Relaxed structures from a DFT study of Cl at the coincidence interface of Mo(110) with O-terminated α-quartz SiO2(0001)

They can include metastable forms and reference structures, such as a clean host or a free molecule. Learned potentials proposed many of the starting structures, and made any amorphous part.

A periodic cell (ClMo101O72Si30), relaxed in r2SCAN with the first 35 atoms held:
204
Lattice="-5.4572 7.7176 0 -11.8239 -5.1451 0 0.0711 -0.8247 23.7967" pbc="T T T"
Mo -11.497 -1.322 0.016
Mo -6.066 6.372 0.036
Mo -10.755 -3.882 0.142
Mo -14.227 -1.244 0.085
Mo -3.311 -1.147 0.101
Mo -9.755 1.146 0.109
Mo -10.728 4.047 0.104
Mo -8.928 -1.288 0.152
Mo -15.163 1.236 0.177
Mo -4.249 1.394 0.173
Mo -5.194 3.97 0.153
Si -12.531 -2.792 21.05
Si -7.523 -2.19 21.165
Si -2.848 -1.933 21.163
Si -14.877 1.474 21.179
Si -10.098 1.715 21.177
Si -5.642 1.717 21.191
O -11.284 -2.181 21.86
O -13.486 1.748 22.001
O -7.02 1.66 22.048
O -8.462 -3.113 22.134
O -4.182 -2.129 22.053
O -1.855 1.932 22.136
O -6.837 -1.115 22.19
O -10.925 0.724 22.181
O -9.459 2.805 22.216
O -1.784 -1.354 22.317
O -4.506 1.902 22.337
O -16.039 1.476 22.351
Mo -13.236 3.101 23.634
Mo -7.103 0.399 23.694
Mo -1.542 0.508 23.728
Mo -12.432 0.595 23.664
Mo -7.851 2.904 23.659
Mo -5.852 -2.061 23.792
Mo -11.587 2.616 2.142
Mo -11.582 -5.11 2.208
Mo -9.726 -2.57 2.225
Mo -13.323 0.01 2.228
Mo -10.667 0.04 2.243
Mo -7.891 -0.012 2.248
Mo -5.204 0.032 2.21
Mo -14.252 2.58 2.197
Mo -8.795 2.586 2.156
Mo -6.122 2.61 2.204
Mo -3.341 2.589 2.227
Mo -9.715 5.153 2.216
Mo -7.02 5.176 2.212
Mo -12.473 -2.548 2.253
Mo -7.022 -2.518 2.252
Mo -2.43 0.021 2.284
Mo -4.256 5.168 2.264
Mo -9.743 1.309 4.436
Mo -10.622 3.867 4.435
Mo -7.917 3.868 4.448
Mo -10.636 -3.849 4.467
Mo -14.275 -1.266 4.482
Mo -11.545 -1.29 4.477
Mo -8.838 -1.254 4.462
Mo -6.082 -1.282 4.452
Mo -3.371 -1.266 4.464
Mo -15.187 1.308 4.456
Mo -12.454 1.309 4.454
Mo -7.007 1.301 4.455
Mo -4.276 1.3 4.473
Mo -1.546 1.302 4.464
Mo -13.358 3.877 4.452
Mo -5.186 3.863 4.463
Mo -6.091 6.43 4.478
Mo -11.554 -5.122 6.684
Mo -12.458 -2.559 6.696
Mo -9.73 -2.563 6.696
Mo -7.009 -2.565 6.658
Mo -13.369 -0.004 6.674
Mo -10.653 0.016 6.685
Mo -7.911 0.001 6.674
Mo -5.179 0.013 6.688
Mo -2.442 0.009 6.701
Mo -14.288 2.581 6.677
Mo -11.558 2.582 6.679
Mo -8.82 2.583 6.684
Mo -6.095 2.583 6.682
Mo -3.359 2.58 6.688
Mo -9.731 5.149 6.689
Mo -4.271 5.144 6.699
Mo -7.002 5.153 6.678
Mo -10.642 -3.835 8.918
Mo -14.292 -1.302 8.938
Mo -8.887 -1.256 8.883
Mo -6.089 -1.296 8.921
Mo -3.341 -1.303 8.935
Mo -15.193 1.291 8.889
Mo -12.471 1.289 8.861
Mo -9.728 1.294 8.915
Mo -7.014 1.299 8.922
Mo -4.231 1.264 8.907
Mo -13.392 3.857 8.931
Mo -10.649 3.872 8.908
Mo -5.186 3.895 8.918
Mo -6.094 6.43 8.883
Mo -11.582 -1.282 8.999
Mo -1.523 1.298 8.994
Mo -7.935 3.868 8.952
Mo -5.097 -0.044 10.919
Mo -11.579 2.492 10.931
Mo -11.501 -5.15 11.008
Mo -7.962 -0.015 11.04
Mo -13.433 0.075 11.033
Mo -6.972 5.255 11.045
Mo -7.142 -2.417 11.073
Mo -5.996 2.47 11.062
Mo -14.268 2.569 11.115
Mo -4.314 5.161 11.136
Mo -9.631 -2.463 11.201
Mo -10.82 -0.01 11.222
Mo -2.269 0.045 11.183
Mo -3.56 2.522 11.211
Mo -8.993 2.712 11.153
Mo -9.877 4.966 11.288
O -10.188 -4.105 12.469
O -14.699 -0.967 12.49
O -3.957 -0.912 12.534
O -7.31 3.399 12.464
O -9.18 0.811 12.593
O -12.743 2.766 12.675
O -5.941 -2.733 12.84
O -0.626 0.192 12.812
Cl -6.442 0.695 12.799
O -2.979 1.357 12.839
O -5.681 5.246 12.834
O -10.272 -1.428 12.892
O -12.456 0.037 12.851
Si -11.156 -4.661 13.74
Si -13.588 -0.735 13.716
Si -3.543 0.135 13.748
Si -11.982 3.741 13.729
Si -6.405 4.078 13.675
Si -9.473 -0.313 13.771
O -13.045 -2.117 14.295
O -15.692 1.862 14.298
O -5.34 3.056 14.316
O -8.167 -0.911 14.517
O -10.795 2.969 14.531
O -2.439 -0.629 14.639
O -7.613 -3.458 14.813
O -10.367 0.384 14.911
O -4.632 0.599 14.852
O -7.386 4.542 14.858
O -14.21 -0.031 15.022
O -11.504 -3.888 15.116
Si -5.322 1.92 15.47
Si -7.852 -2.072 15.607
Si -15.218 1.077 15.617
Si -10.553 1.812 15.641
Si -8.001 5.819 15.622
Si -12.518 -2.754 15.67
O -4.056 -2.264 16.016
O -6.809 1.619 15.992
O -4.695 5.578 16.337
O -6.553 -1.73 16.485
O -9.115 -2.226 16.571
O -11.692 -1.749 16.629
O -11.836 1.667 16.575
O -1.929 1.845 16.563
O -9.27 2.153 16.555
O -14.423 1.949 16.725
O -4.484 2.462 16.716
O -7.18 6.181 16.953
Si -5.13 -1.978 17.185
Si -7.83 1.866 17.218
Si -10.36 -1.904 17.532
Si -3.112 2.383 17.538
Si -5.681 6.066 17.529
Si -13.057 1.861 17.589
O -4.728 -0.629 17.966
O -11.54 -5.382 18.064
O -14.692 -1.269 18.081
O -7.798 0.534 18.138
O -7.428 3.134 18.14
O -10.577 4.487 18.212
O -10.129 -0.541 18.372
O -12.841 3.235 18.417
O -10.469 -3.101 18.585
O -13.064 0.64 18.641
O -3.289 1.393 18.794
O -5.732 5.049 18.767
Si -10.965 -4.463 19.247
Si -8.79 -0.168 19.209
Si -13.892 -0.574 19.295
Si -4.096 0.08 19.262
Si -11.53 3.689 19.256
Si -6.677 3.89 19.358
O -8.224 -1.516 19.876
O -10.857 2.385 19.917
O -12.962 -1.694 19.953
O -3.013 -0.846 19.997
O -15.193 2.576 20.047
O -5.663 2.942 20.157
O -12.158 -4.168 20.285
O -5.3 0.416 20.293
O -14.859 0.028 20.446
O -8.983 0.838 20.433
O -7.755 4.454 20.428
O -6.373 -3.087 20.507

A periodic cell (ClMo101O72Si30), relaxed in r2SCAN with the first 35 atoms held:
204
Lattice="-5.4572 7.7176 0 -11.8239 -5.1451 0 0.0711 -0.8247 23.7967" pbc="T T T"
Mo -11.497 -1.322 0.016
Mo -6.066 6.372 0.036
Mo -10.755 -3.882 0.142
Mo -14.227 -1.244 0.085
Mo -3.311 -1.147 0.101
Mo -9.755 1.146 0.109
Mo -10.728 4.047 0.104
Mo -8.928 -1.288 0.152
Mo -15.163 1.236 0.177
Mo -4.249 1.394 0.173
Mo -5.194 3.97 0.153
Si -12.531 -2.792 21.05
Si -7.523 -2.19 21.165
Si -2.848 -1.933 21.163
Si -14.877 1.474 21.179
Si -10.098 1.715 21.177
Si -5.642 1.717 21.191
O -11.284 -2.181 21.86
O -13.486 1.748 22.001
O -7.02 1.66 22.048
O -8.462 -3.113 22.134
O -4.182 -2.129 22.053
O -1.855 1.932 22.136
O -6.837 -1.115 22.19
O -10.925 0.724 22.181
O -9.459 2.805 22.216
O -1.784 -1.354 22.317
O -4.506 1.902 22.337
O -16.039 1.476 22.351
Mo -13.236 3.101 23.634
Mo -7.103 0.399 23.694
Mo -1.542 0.508 23.728
Mo -12.432 0.595 23.664
Mo -7.851 2.904 23.659
Mo -5.852 -2.061 23.792
Mo -11.584 2.626 2.143
Mo -11.58 -5.1 2.205
Mo -9.721 -2.56 2.225
Mo -7.017 -2.505 2.249
Mo -13.319 0.019 2.225
Mo -7.89 0 2.247
Mo -5.202 0.043 2.205
Mo -10.663 0.051 2.243
Mo -14.245 2.593 2.197
Mo -8.794 2.597 2.155
Mo -6.118 2.621 2.205
Mo -3.336 2.599 2.222
Mo -9.713 5.164 2.212
Mo -7.017 5.186 2.208
Mo -12.463 -2.537 2.251
Mo -2.425 0.034 2.279
Mo -4.25 5.181 2.258
Mo -9.739 1.331 4.436
Mo -7.004 1.322 4.446
Mo -13.352 3.895 4.447
Mo -10.619 3.891 4.432
Mo -7.915 3.891 4.441
Mo -10.625 -3.827 4.47
Mo -11.54 -1.266 4.474
Mo -6.079 -1.261 4.45
Mo -14.263 -1.241 4.468
Mo -8.831 -1.233 4.461
Mo -3.366 -1.244 4.454
Mo -15.177 1.328 4.451
Mo -12.442 1.332 4.458
Mo -4.268 1.321 4.465
Mo -1.54 1.326 4.458
Mo -5.179 3.882 4.458
Mo -6.079 6.453 4.464
Mo -11.538 -5.087 6.67
Mo -12.445 -2.526 6.688
Mo -9.722 -2.535 6.683
Mo -6.999 -2.53 6.665
Mo -13.352 0.032 6.677
Mo -10.639 0.046 6.695
Mo -7.911 0.038 6.671
Mo -5.178 0.049 6.675
Mo -2.428 0.036 6.677
Mo -14.268 2.619 6.683
Mo -11.546 2.618 6.675
Mo -8.816 2.616 6.676
Mo -6.084 2.617 6.658
Mo -3.351 2.61 6.688
Mo -9.728 5.183 6.681
Mo -6.989 5.189 6.669
Mo -4.25 5.183 6.678
Mo -6.069 6.479 8.847
Mo -10.613 -3.787 8.915
Mo -14.264 -1.251 8.926
Mo -8.858 -1.219 8.908
Mo -6.078 -1.249 8.915
Mo -3.359 -1.247 8.901
Mo -15.17 1.338 8.881
Mo -12.444 1.339 8.884
Mo -7.008 1.339 8.907
Mo -4.196 1.305 8.86
Mo -9.744 1.351 8.933
Mo -13.358 3.878 8.923
Mo -10.615 3.897 8.933
Mo -7.899 3.892 8.897
Mo -5.152 3.917 8.909
Mo -11.564 -1.239 8.995
Mo -1.507 1.342 8.981
Mo -8.001 0.077 10.933
Mo -6.967 5.29 10.912
Mo -11.472 -5.12 10.998
Mo -5.129 0.045 11.005
Mo -13.421 0.099 11.018
Mo -11.562 2.528 11.049
Mo -5.947 2.459 11.012
Mo -7.101 -2.423 11.079
Mo -14.221 2.62 11.141
Mo -9.559 5.023 11.137
Mo -4.261 5.212 11.098
Mo -9.535 -2.467 11.232
Mo -10.799 0.008 11.206
Mo -2.255 0.072 11.166
Mo -3.481 2.528 11.178
Mo -8.696 2.779 11.27
O -10.212 -4.115 12.493
O -14.705 -0.955 12.485
O -3.894 -0.868 12.516
O -11.249 4.377 12.479
O -9.129 0.903 12.587
O -5.792 5.026 12.642
Cl -6.616 -0.642 12.795
O -12.394 -0.136 12.773
O -0.632 0.085 12.808
O -2.888 1.398 12.818
O -7.138 2.764 12.752
O -10.114 -1.381 12.903
O -12.843 2.505 12.858
Si -6.435 3.934 13.648
Si -11.173 -4.719 13.735
Si -13.562 -0.777 13.694
Si -3.538 0.211 13.715
Si -12.056 3.626 13.716
Si -9.495 -0.172 13.796
O -13.092 -2.162 14.332
O -15.765 1.765 14.29
O -7.636 -3.164 14.531
O -5.245 3.256 14.5
O -4.784 0.685 14.62
O -2.511 -0.509 14.72
O -10.93 3.098 14.743
O -7.494 4.604 14.657
O -8.343 -0.657 14.83
O -10.557 0.53 14.777
O -14.103 0.018 14.983
O -11.494 -3.922 15.099
Si -5.302 1.961 15.457
Si -7.873 -1.988 15.618
Si -15.165 1.057 15.603
Si -8.001 5.832 15.562
Si -12.474 -2.775 15.679
Si -10.605 1.84 15.708
O -4.031 -2.26 16.033
O -6.787 1.689 15.991
O -4.563 5.516 16.41
O -6.53 -1.741 16.455
O -9.254 2.107 16.536
O -9.043 -2.395 16.631
O -11.59 -1.746 16.555
O -11.791 1.613 16.738
O -1.811 1.828 16.663
O -14.372 2.005 16.656
O -4.39 2.273 16.721
O -7.085 6.098 16.848
Si -5.12 -1.984 17.183
Si -7.816 1.871 17.216
Si -10.309 -1.948 17.521
Si -5.629 6.026 17.517
Si -13.083 1.875 17.632
Si -3.051 2.324 17.581
O -4.734 -0.631 17.97
O -11.539 -5.401 18.056
O -14.718 -1.31 18.108
O -7.754 0.541 18.14
O -7.455 3.146 18.148
O -10.592 4.477 18.206
O -10.069 -0.561 18.318
O -12.872 3.251 18.456
O -10.518 -3.099 18.606
O -13.166 0.658 18.677
O -5.741 5.045 18.779
O -3.246 1.363 18.852
Si -10.988 -4.479 19.248
Si -8.763 -0.166 19.195
Si -13.939 -0.592 19.322
Si -4.099 0.065 19.273
Si -11.538 3.691 19.265
Si -6.687 3.886 19.365
O -8.211 -1.515 19.872
O -10.867 2.384 19.921
O -12.968 -1.688 19.962
O -3.016 -0.883 19.975
O -15.207 2.563 20.039
O -5.665 2.925 20.14
O -12.174 -4.179 20.291
O -5.296 0.404 20.307
O -8.992 0.837 20.415
O -6.362 -3.081 20.518
O -14.894 0.006 20.484
O -7.746 4.442 20.455

A periodic cell (ClMo101O72Si30), relaxed in r2SCAN with the first 35 atoms held:
204
Lattice="-5.4572 7.7176 0 -11.8239 -5.1451 0 0.0711 -0.8247 23.7967" pbc="T T T"
Mo -11.497 -1.322 0.016
Mo -6.066 6.372 0.036
Mo -10.755 -3.882 0.142
Mo -14.227 -1.244 0.085
Mo -3.311 -1.147 0.101
Mo -9.755 1.146 0.109
Mo -10.728 4.047 0.104
Mo -8.928 -1.288 0.152
Mo -15.163 1.236 0.177
Mo -4.249 1.394 0.173
Mo -5.194 3.97 0.153
Si -12.531 -2.792 21.05
Si -7.523 -2.19 21.165
Si -2.848 -1.933 21.163
Si -14.877 1.474 21.179
Si -10.098 1.715 21.177
Si -5.642 1.717 21.191
O -11.284 -2.181 21.86
O -13.486 1.748 22.001
O -7.02 1.66 22.048
O -8.462 -3.113 22.134
O -4.182 -2.129 22.053
O -1.855 1.932 22.136
O -6.837 -1.115 22.19
O -10.925 0.724 22.181
O -9.459 2.805 22.216
O -1.784 -1.354 22.317
O -4.506 1.902 22.337
O -16.039 1.476 22.351
Mo -13.236 3.101 23.634
Mo -7.103 0.399 23.694
Mo -1.542 0.508 23.728
Mo -12.432 0.595 23.664
Mo -7.851 2.904 23.659
Mo -5.852 -2.061 23.792
Mo -11.574 2.627 2.145
Mo -11.565 -5.097 2.208
Mo -9.711 -2.558 2.228
Mo -13.308 0.022 2.23
Mo -7.879 0.001 2.246
Mo -5.191 0.043 2.205
Mo -10.653 0.052 2.248
Mo -14.233 2.594 2.198
Mo -8.784 2.598 2.153
Mo -6.107 2.623 2.201
Mo -3.322 2.601 2.22
Mo -9.702 5.165 2.209
Mo -7.006 5.189 2.204
Mo -12.452 -2.533 2.252
Mo -7.008 -2.504 2.251
Mo -2.41 0.037 2.276
Mo -4.239 5.182 2.259
Mo -6.057 -1.262 4.446
Mo -3.341 -1.242 4.447
Mo -9.722 1.335 4.438
Mo -6.986 1.326 4.443
Mo -10.599 3.889 4.433
Mo -7.893 3.894 4.435
Mo -5.152 3.887 4.447
Mo -10.6 -3.821 4.472
Mo -11.515 -1.259 4.487
Mo -14.239 -1.237 4.47
Mo -8.808 -1.231 4.466
Mo -15.151 1.334 4.457
Mo -12.423 1.335 4.467
Mo -4.243 1.325 4.456
Mo -1.512 1.33 4.456
Mo -13.329 3.898 4.456
Mo -6.055 6.459 4.463
Mo -6.048 2.626 6.643
Mo -11.499 -5.073 6.674
Mo -12.407 -2.513 6.694
Mo -9.687 -2.525 6.708
Mo -6.959 -2.529 6.669
Mo -13.317 0.045 6.688
Mo -7.883 0.043 6.663
Mo -2.391 0.048 6.675
Mo -10.605 0.057 6.711
Mo -5.137 0.053 6.653
Mo -14.239 2.632 6.694
Mo -11.512 2.626 6.702
Mo -8.791 2.628 6.679
Mo -3.309 2.622 6.676
Mo -9.685 5.184 6.666
Mo -6.949 5.193 6.652
Mo -4.215 5.196 6.677
Mo -4.174 1.309 8.849
Mo -6.955 1.355 8.841
Mo -10.579 -3.776 8.938
Mo -6.017 -1.261 8.858
Mo -14.227 -1.239 8.926
Mo -8.789 -1.212 8.915
Mo -3.3 -1.212 8.858
Mo -15.13 1.348 8.882
Mo -12.42 1.365 8.904
Mo -7.856 3.91 8.89
Mo -5.114 3.927 8.882
Mo -6.033 6.492 8.852
Mo -11.518 -1.212 9.028
Mo -9.705 1.356 8.961
Mo -1.472 1.355 8.998
Mo -13.307 3.905 8.968
Mo -10.575 3.916 8.987
Mo -7.773 0.035 10.929
Mo -5.195 0.045 10.924
Mo -6.934 5.335 10.939
Mo -11.434 -5.114 11.02
Mo -13.372 0.128 11.037
Mo -5.92 2.514 10.959
Mo -8.644 2.648 11.129
Mo -4.255 5.223 11.103
Mo -9.532 5.28 11.083
Mo -9.535 -2.437 11.211
Mo -7.048 -2.398 11.181
Mo -10.805 0.043 11.211
Mo -2.182 0.12 11.193
Mo -3.467 2.542 11.162
Mo -14.19 2.643 11.17
Mo -11.53 2.563 11.178
O -10.187 -4.048 12.511
O -14.694 -0.968 12.462
O -8.727 0.851 12.546
O -4.371 -0.885 12.6
O -7.032 2.928 12.638
O -5.72 5.168 12.699
O -10.101 -1.252 12.84
O -12.426 -0.047 12.841
O -0.624 0.214 12.815
O -3.039 1.317 12.8
O -12.919 2.635 12.879
Cl -9.845 3.619 12.884
O -6.659 -2.627 13.104
Si -6.383 4.034 13.645
Si -13.592 -0.763 13.7
Si -9.319 -0.114 13.727
Si -3.79 0.177 13.693
Si -11.164 -4.625 13.764
Si -12.526 3.783 13.969
O -13.093 -2.148 14.313
O -15.764 1.847 14.307
O -5.271 3.286 14.538
O -2.694 -0.527 14.637
O -10.347 0.747 14.622
O -4.986 0.707 14.631
O -7.487 4.648 14.642
O -8.183 -0.731 14.681
O -8.249 -3.388 14.947
O -14.21 -0.017 14.977
O -11.422 3.171 15.008
O -11.51 -3.858 15.147
Si -5.445 1.989 15.488
Si -8.075 5.854 15.528
Si -15.222 1.064 15.604
Si -12.555 -2.751 15.702
Si -8.025 -1.969 15.714
Si -10.731 1.883 15.697
O -4.076 -2.301 16.027
O -6.955 1.78 15.992
O -6.599 -1.887 16.448
O -4.654 5.541 16.367
O -1.956 1.829 16.589
O -9.422 2.277 16.557
O -11.775 -1.712 16.671
O -11.826 1.278 16.701
O -14.389 1.932 16.685
O -9.172 -1.869 16.803
O -4.544 2.248 16.779
O -7.155 6.192 16.8
Si -5.174 -2.026 17.17
Si -7.996 1.911 17.218
Si -5.712 6.036 17.485
Si -13.066 1.757 17.604
Si -3.158 2.309 17.569
Si -10.506 -1.819 17.669
O -4.821 -0.649 17.95
O -11.587 -5.43 18.084
O -14.798 -1.335 18.126
O -8.015 0.519 18.052
O -7.573 3.098 18.23
O -10.566 4.482 18.243
O -12.787 3.171 18.34
O -10.538 -3.142 18.56
O -10.344 -0.544 18.652
O -13.217 0.626 18.73
O -5.83 5.005 18.704
O -3.279 1.317 18.826
Si -10.999 -4.5 19.249
Si -8.877 -0.167 19.247
Si -4.146 0.028 19.247
Si -11.533 3.659 19.242
Si -14.001 -0.627 19.339
Si -6.728 3.857 19.373
O -8.22 -1.497 19.879
O -3.057 -0.926 19.943
O -10.861 2.361 19.913
O -13.011 -1.724 19.951
O -15.2 2.554 20.028
O -5.666 2.92 20.13
O -12.162 -4.187 20.313
O -5.314 0.396 20.308
O -6.415 -3.128 20.495
O -14.929 -0.014 20.517
O -8.944 0.862 20.467
O -7.729 4.43 20.504

A periodic cell (ClMo100O72Si30), relaxed in r2SCAN with the first 35 atoms held:
203
Lattice="-5.4572 7.7176 0 -11.8239 -5.1451 0 0.0711 -0.8247 23.7967" pbc="T T T"
Mo -11.497 -1.322 0.016
Mo -6.066 6.372 0.036
Mo -10.755 -3.882 0.142
Mo -14.227 -1.244 0.085
Mo -3.311 -1.147 0.101
Mo -9.755 1.146 0.109
Mo -10.728 4.047 0.104
Mo -8.928 -1.288 0.152
Mo -15.163 1.236 0.177
Mo -4.249 1.394 0.173
Mo -5.194 3.97 0.153
Si -12.531 -2.792 21.05
Si -7.523 -2.19 21.165
Si -2.848 -1.933 21.163
Si -14.877 1.474 21.179
Si -10.098 1.715 21.177
Si -5.642 1.717 21.191
O -11.284 -2.181 21.86
O -13.486 1.748 22.001
O -7.02 1.66 22.048
O -8.462 -3.113 22.134
O -4.182 -2.129 22.053
O -1.855 1.932 22.136
O -6.837 -1.115 22.19
O -10.925 0.724 22.181
O -9.459 2.805 22.216
O -1.784 -1.354 22.317
O -4.506 1.902 22.337
O -16.039 1.476 22.351
Mo -13.236 3.101 23.634
Mo -7.103 0.399 23.694
Mo -1.542 0.508 23.728
Mo -12.432 0.595 23.664
Mo -7.851 2.904 23.659
Mo -5.852 -2.061 23.792
Mo -11.596 2.613 2.139
Mo -11.593 -5.111 2.21
Mo -9.736 -2.57 2.224
Mo -13.331 0.007 2.233
Mo -10.675 0.039 2.246
Mo -7.899 -0.012 2.249
Mo -5.212 0.032 2.21
Mo -14.259 2.582 2.201
Mo -8.805 2.587 2.159
Mo -6.129 2.61 2.203
Mo -3.348 2.59 2.228
Mo -9.725 5.153 2.218
Mo -7.027 5.175 2.214
Mo -12.479 -2.55 2.252
Mo -7.029 -2.52 2.253
Mo -2.438 0.021 2.286
Mo -4.264 5.172 2.264
Mo -9.761 1.31 4.438
Mo -7.025 1.303 4.45
Mo -13.378 3.868 4.447
Mo -10.643 3.871 4.446
Mo -7.932 3.867 4.447
Mo -10.651 -3.847 4.473
Mo -14.288 -1.264 4.478
Mo -11.562 -1.292 4.482
Mo -8.848 -1.258 4.465
Mo -6.1 -1.282 4.457
Mo -3.387 -1.269 4.465
Mo -15.205 1.304 4.46
Mo -12.47 1.306 4.459
Mo -4.295 1.297 4.479
Mo -1.568 1.304 4.472
Mo -5.197 3.86 4.469
Mo -6.103 6.43 4.482
Mo -11.578 -5.133 6.683
Mo -12.491 -2.568 6.711
Mo -9.758 -2.574 6.699
Mo -7.028 -2.555 6.679
Mo -13.398 -0.007 6.683
Mo -10.677 0.008 6.685
Mo -7.94 0.001 6.667
Mo -5.207 0.009 6.693
Mo -2.468 0.002 6.695
Mo -14.311 2.584 6.689
Mo -11.586 2.581 6.684
Mo -8.842 2.575 6.683
Mo -6.125 2.585 6.675
Mo -3.398 2.57 6.711
Mo -9.753 5.146 6.68
Mo -4.289 5.142 6.707
Mo -7.031 5.15 6.689
Mo -10.691 -3.838 8.947
Mo -8.908 -1.258 8.879
Mo -6.13 -1.307 8.928
Mo -3.41 -1.297 8.945
Mo -15.25 1.309 8.907
Mo -12.492 1.277 8.866
Mo -9.763 1.3 8.912
Mo -7.006 1.287 8.917
Mo -4.292 1.251 8.914
Mo -1.557 1.294 8.945
Mo -13.431 3.858 8.942
Mo -10.689 3.871 8.896
Mo -5.227 3.903 8.93
Mo -6.131 6.422 8.896
Mo -14.325 -1.297 8.951
Mo -11.599 -1.284 9.018
Mo -7.975 3.875 8.956
Mo -11.579 2.496 10.917
Mo -7.991 -0.042 10.952
Mo -2.444 -0.035 11.013
Mo -13.471 0.094 11.049
Mo -6.022 2.53 10.98
Mo -11.663 -5.169 11.075
Mo -7.144 -2.421 11.05
Mo -14.292 2.547 11.114
Mo -3.537 2.509 11.092
Mo -4.353 5.171 11.143
Mo -9.673 -2.449 11.193
Mo -10.805 -0.035 11.24
Mo -9.027 2.698 11.154
Mo -9.854 5.008 11.243
Mo -7.025 5.193 11.169
Cl -6.1 0.489 12.333
O -10.131 -4.074 12.463
O -14.715 -1.009 12.493
O -7.35 3.342 12.508
O -3.438 -1.312 12.565
O -9.007 0.876 12.591
O -3.087 1.158 12.648
O -12.716 2.849 12.641
O -5.914 -2.646 12.805
O -12.461 -0.026 12.84
O -10.184 -1.356 12.905
O -5.67 5.158 12.851
O -0.531 0.179 12.955
Si -13.59 -0.812 13.708
Si -3.453 -0.06 13.678
Si -11.948 3.819 13.703
Si -6.396 3.986 13.701
Si -11.022 -4.634 13.78
Si -9.361 -0.228 13.757
O -5.339 2.904 14.234
O -13.068 -2.209 14.295
O -15.566 1.868 14.301
O -8.072 -0.827 14.526
O -10.772 3.051 14.525
O -4.659 0.406 14.678
O -7.602 -3.39 14.767
O -2.365 -0.578 14.761
O -10.302 0.472 14.856
O -7.29 4.532 14.914
O -14.177 -0.098 15.026
O -11.315 -3.812 15.141
Si -5.242 1.75 15.367
Si -7.796 -2.016 15.597
Si -15.146 1.047 15.614
Si -10.478 1.882 15.619
Si -12.416 -2.749 15.671
Si -7.916 5.813 15.672
O -3.973 -2.294 16.047
O -6.69 1.528 16.024
O -4.639 5.578 16.332
O -6.478 -1.742 16.464
O -9.154 2.201 16.485
O -4.277 2.313 16.513
O -9.043 -2.15 16.584
O -11.618 -1.658 16.564
O -11.724 1.712 16.603
O -1.727 1.807 16.661
O -14.334 1.922 16.7
O -7.116 6.154 17.018
Si -5.071 -1.995 17.187
Si -7.746 1.863 17.198
Si -10.322 -1.857 17.512
Si -3.016 2.335 17.496
Si -5.603 6.057 17.549
Si -12.983 1.848 17.582
O -14.68 -1.298 18.043
O -4.694 -0.64 17.967
O -11.45 -5.393 18.07
O -7.781 0.551 18.148
O -7.335 3.138 18.111
O -10.551 4.477 18.224
O -10.116 -0.512 18.385
O -12.824 3.222 18.424
O -10.463 -3.078 18.539
O -13.022 0.606 18.608
O -3.287 1.398 18.776
O -5.649 5.044 18.792
Si -10.929 -4.434 19.242
Si -8.773 -0.151 19.216
Si -13.891 -0.582 19.261
Si -4.085 0.088 19.261
Si -11.519 3.69 19.26
Si -6.636 3.905 19.354
O -8.215 -1.508 19.877
O -10.852 2.382 19.918
O -12.981 -1.693 19.963
O -3.008 -0.822 20.02
O -15.172 2.623 20.082
O -5.649 2.957 20.183
O -12.144 -4.149 20.26
O -5.302 0.426 20.278
O -14.86 0.055 20.395
O -8.97 0.845 20.447
O -7.744 4.474 20.395
O -6.371 -3.088 20.51
